Relaxed structures: Pnma SrZnO2(001) on Pnma SrY2O4(100)

2 cells of SrZnO2(001) on 1 of SrY2O4(100), with [010] along [010]; the film is strained by +2.6% and +2.1% in the plane and −1.6% along its normal. The learned potential PET-MAD placed the film on the substrate, for up to three pairs of terminations. DFT then relaxed up to 6 Å on each side of the interface, with the rest of the substrate held and the rest of the film rigid, and the same atoms of each slab alone.

The interface (64 O, 24 Sr, 16 Y and 16 Zn atoms), relaxed in r2SCAN+rVV10:
120
Lattice="3.4038 0 0 0 11.8885 0 0 0 56" pbc="T T F"
Sr 2.556 1.918 7.027
O 0.852 3.631 7.265
O 0.85 0.224 7.931
Y 2.552 4.655 8.486
O 2.553 6.804 8.643
Y 2.554 10.604 8.649
O 0.852 9.457 9.266
O 2.553 2.528 9.463
Y 0.852 7.282 9.926
Y 0.852 1.358 10.121
O 0.851 4.969 10.059
O 2.551 11.655 10.536
O 2.553 8.057 11.441
Sr 2.554 4.231 11.807
Sr 0.851 10.018 11.816
O 0.851 2.064 12.204
O 0.851 5.712 13.055
Y 2.553 1.329 13.545
Y 2.553 7.259 13.551
O 2.553 10.966 13.573
O 0.851 8.517 14.175
O 2.553 3.371 14.473
O 0.851 0.922 15.075
Y 0.851 4.63 15.096
Y 0.851 10.559 15.102
O 2.553 6.177 15.592
O 2.553 9.801 16.446
Sr 0.851 7.727 16.809
Sr 2.553 1.783 16.854
O 0.851 3.857 17.217
O 0.851 0.233 18.07
Y 2.553 4.615 18.561
O 2.553 6.867 18.588
Y 2.553 10.574 18.567
O 0.851 9.315 19.19
O 2.553 2.573 19.488
Y 0.851 1.315 20.111
O 0.851 5.022 20.09
Y 0.851 7.273 20.117
O 2.553 11.656 20.608
O 2.552 8.242 21.436
Sr 0.85 10.223 21.777
Sr 2.552 4.113 21.935
O 0.849 2.028 22.226
O 0.85 6.027 22.699
Y 2.551 7.284 23.317
Y 2.55 1.257 23.641
O 2.55 10.769 23.667
O 2.55 3.332 24.46
O 0.849 8.149 24.683
O 0.849 0.929 25.039
Y 0.848 10.562 25.269
Y 0.848 3.435 25.882
Sr 2.549 7.397 26.451
O 2.55 10.241 26.746
O 2.548 4.883 26.875
O 0.847 2.438 27.887
O 0.847 7.732 28.161
Zn 2.549 1.994 28.727
Sr 0.846 10.645 28.745
Sr 0.846 4.87 28.915
Zn 2.549 7.834 29.162
O 2.548 0.375 29.895
O 2.549 3.354 30.304
O 2.548 6.301 30.308
O 2.548 9.358 30.316
Sr 0.846 1.822 31.436
Zn 2.548 10.932 31.456
Zn 2.549 4.791 31.613
Sr 0.846 7.717 31.612
O 0.846 11.243 32.462
O 0.847 5.176 32.603
O 2.549 2.115 33.456
O 2.549 8.059 33.456
Zn 0.847 2.447 34.444
Zn 0.847 8.392 34.444
Sr 2.548 5.506 34.477
Sr 2.548 11.45 34.477
O 0.847 3.943 35.702
O 0.847 9.887 35.702
O 0.846 0.972 35.861
O 0.846 6.916 35.861
Sr 2.549 2.535 37.086
Zn 0.847 5.42 37.119
Sr 2.549 8.48 37.086
Zn 0.847 11.364 37.119
O 2.549 5.083 38.107
O 2.549 11.027 38.107
O 0.847 2.206 39.026
O 0.847 8.15 39.026
Zn 2.549 1.871 40.014
Sr 0.848 4.757 40.049
Zn 2.549 7.816 40.014
Sr 0.848 10.701 40.049
O 2.55 0.372 41.267
O 2.55 6.317 41.267
O 2.55 3.343 41.438
O 2.55 9.288 41.438
Sr 0.848 1.783 42.657
Zn 2.55 4.843 42.69
Sr 0.848 7.727 42.657
Zn 2.55 10.788 42.69
O 0.848 5.182 43.678
O 0.848 11.127 43.678
O 2.55 2.055 44.582
O 2.55 7.999 44.582
Zn 0.847 2.467 45.524
Zn 0.847 8.411 45.524
Sr 2.548 5.573 45.675
Sr 2.548 11.517 45.675
O 0.846 3.987 46.715
O 0.846 9.932 46.715
O 0.844 1.123 47.095
O 0.844 7.067 47.095
Sr 2.548 2.751 48.053
Sr 2.548 8.696 48.053
Zn 0.849 5.528 48.363
Zn 0.849 11.472 48.363
O 2.551 5.031 48.97
O 2.551 10.976 48.97

The strained slab of Pnma SrZnO2(001) alone (32 O, 16 Sr and 16 Zn atoms), relaxed in r2SCAN+rVV10:
64
Lattice="3.4038 0 0 0 11.8885 0 0 0 34.56" pbc="T T F"
O 0.846 2.307 6.872
O 0.846 8.252 6.872
Zn 2.548 1.797 7.481
Zn 2.547 7.741 7.48
Sr 0.846 4.567 7.795
Sr 0.846 10.512 7.795
O 2.547 0.246 8.742
O 2.548 6.19 8.741
O 2.548 3.327 9.133
O 2.547 9.271 9.133
Sr 0.846 1.742 10.185
Sr 0.845 7.687 10.185
Zn 2.548 4.844 10.328
Zn 2.548 10.788 10.328
O 0.846 5.272 11.259
O 0.846 11.216 11.259
O 2.549 2.138 12.17
O 2.549 8.082 12.17
Zn 0.847 2.47 13.158
Sr 2.548 5.529 13.191
Zn 0.847 8.415 13.158
Sr 2.548 11.473 13.191
O 0.847 3.966 14.416
O 0.847 9.911 14.416
O 0.846 0.995 14.575
O 0.846 6.939 14.575
Sr 2.549 2.558 15.799
Zn 0.846 5.443 15.833
Sr 2.549 8.503 15.799
Zn 0.846 11.387 15.833
O 2.549 5.106 16.821
O 2.549 11.05 16.821
O 0.847 2.229 17.74
O 0.847 8.173 17.74
Zn 2.549 1.894 18.728
Zn 2.549 7.838 18.728
Sr 0.848 4.78 18.763
Sr 0.848 10.724 18.763
O 2.549 0.396 19.981
O 2.549 6.34 19.981
O 2.55 3.366 20.151
O 2.55 9.311 20.151
Sr 0.847 1.806 21.371
Zn 2.549 4.866 21.404
Sr 0.847 7.75 21.371
Zn 2.549 10.811 21.404
O 0.847 5.205 22.392
O 0.847 11.15 22.392
O 2.549 2.078 23.296
O 2.549 8.022 23.296
Zn 0.847 2.49 24.238
Zn 0.847 8.434 24.238
Sr 2.548 5.596 24.389
Sr 2.548 11.54 24.389
O 0.846 4.011 25.429
O 0.846 9.955 25.429
O 0.843 1.146 25.809
O 0.843 7.09 25.809
Sr 2.548 2.774 26.767
Sr 2.548 8.719 26.767
Zn 0.848 5.551 27.077
Zn 0.848 11.495 27.077
O 2.55 5.054 27.684
O 2.55 10.999 27.684
